Relaxed crystal structures

Na4BaO3 (I-4m2), relaxed in r2SCAN:
{"group": "I-4m2", "cell": {"a": 3.938, "c": 17.451}, "sites": [["Ba", "2a", 0, 0, 0], ["Na", "4e", 0, 0, 0.1825], ["Na", "4e", 0, 0, 0.3405], ["O", "4f", 0, 0.5, 0.096], ["O", "2d", 0, 0.5, 0.75]]}

Na4BaO3 (P3m1), relaxed in r2SCAN:
{"group": "P3m1", "cell": {"a": 3.942, "c": 10.061}, "sites": [["O", "1a", 0, 0, 0], ["Ba", "1b", "1/3", "2/3", 0.1379], ["O", "1b", "1/3", "2/3", 0.3666], ["Na", "1c", "2/3", "1/3", 0.4231], ["Na", "1b", "1/3", "2/3", 0.5903], ["O", "1c", "2/3", "1/3", 0.6792], ["Na", "1a", 0, 0, 0.7437], ["Na", "1c", "2/3", "1/3", 0.9041]]}

Na10Ba2O7 (Cm), relaxed in r2SCAN:
{"group": "Cm", "cell": {"a": 17.554, "b": 3.922, "c": 10.029, "beta": 114.8}, "sites": [["Ba", "2a", 0.436, 0, 0.057], ["Ba", "2a", 0.5602, 0, 0.4521], ["O", "2a", -0.0063, 0, 0.9589], ["O", "2a", 0.1361, 0, 0.3854], ["O", "2a", 0.2904, 0, 0.8502], ["O", "2a", 0.4026, 0, 0.2808], ["O", "2a", 0.5498, 0, 0.6882], ["O", "2a", 0.699, 0, 0.1121], ["O", "2a", 0.8378, 0, 0.5512], ["Na", "2a", 0.6981, 0, 0.8317], ["Na", "2a", 0.2602, 0, 0.0749], ["Na", "2a", 0.844, 0, 0.2946], ["Na", "2a", 0.3977, 0, 0.5194], ["Na", "2a", -0.0055, 0, 0.7167], ["Na", "2a", 0.5673, 0, 0.9248], ["Na", "2a", 0.1273, 0, 0.1499], ["Na", "2a", 0.7093, 0, 0.3559], ["Na", "2a", 0.2615, 0, 0.5903], ["Na", "2a", 0.8521, 0, 0.7866]]}

Na10Ba2O7 (Cm), relaxed in r2SCAN:
{"group": "Cm", "cell": {"a": 12.933, "b": 3.924, "c": 12.328, "beta": 95.49}, "sites": [["Ba", "2a", 0.475, 0, 0.125], ["Ba", "2a", 0.7444, 0, 0.2656], ["O", "2a", -0.0246, 0, 0.9839], ["O", "2a", 0.2778, 0, 0.1198], ["O", "2a", 0.5621, 0, 0.3128], ["O", "2a", 0.8262, 0, 0.4505], ["O", "2a", 0.1137, 0, 0.584], ["O", "2a", 0.4006, 0, 0.7157], ["O", "2a", 0.6862, 0, 0.8545], ["Na", "2a", 0.0013, 0, 0.3967], ["Na", "2a", 0.6462, 0, 0.4887], ["Na", "2a", 0.2985, 0, 0.5354], ["Na", "2a", 0.9371, 0, 0.6096], ["Na", "2a", 0.5782, 0, 0.6824], ["Na", "2a", 0.2213, 0, 0.7472], ["Na", "2a", 0.8638, 0, 0.8097], ["Na", "2a", 0.5079, 0, 0.8771], ["Na", "2a", 0.1529, 0, 0.9608], ["Na", "2a", 0.7972, 0, 0.0111]]}

Na10Ba2O7 (Cm), relaxed in PBEsol:
{"group": "Cm", "cell": {"a": 13.004, "b": 3.926, "c": 12.29, "beta": 95.49}, "sites": [["Ba", "2a", 0.475, 0, 0.125], ["Ba", "2a", 0.7447, 0, 0.2627], ["O", "2a", -0.0224, 0, 0.9865], ["O", "2a", 0.2811, 0, 0.1219], ["O", "2a", 0.565, 0, 0.3095], ["O", "2a", 0.8279, 0, 0.4463], ["O", "2a", 0.1155, 0, 0.5825], ["O", "2a", 0.4026, 0, 0.7147], ["O", "2a", 0.6881, 0, 0.8548], ["Na", "2a", 0.0023, 0, 0.3917], ["Na", "2a", 0.6476, 0, 0.4863], ["Na", "2a", 0.3001, 0, 0.5314], ["Na", "2a", 0.939, 0, 0.6067], ["Na", "2a", 0.5799, 0, 0.6816], ["Na", "2a", 0.223, 0, 0.7465], ["Na", "2a", 0.8657, 0, 0.8083], ["Na", "2a", 0.51, 0, 0.8773], ["Na", "2a", 0.1544, 0, 0.9631], ["Na", "2a", 0.7998, 0, 0.011]]}
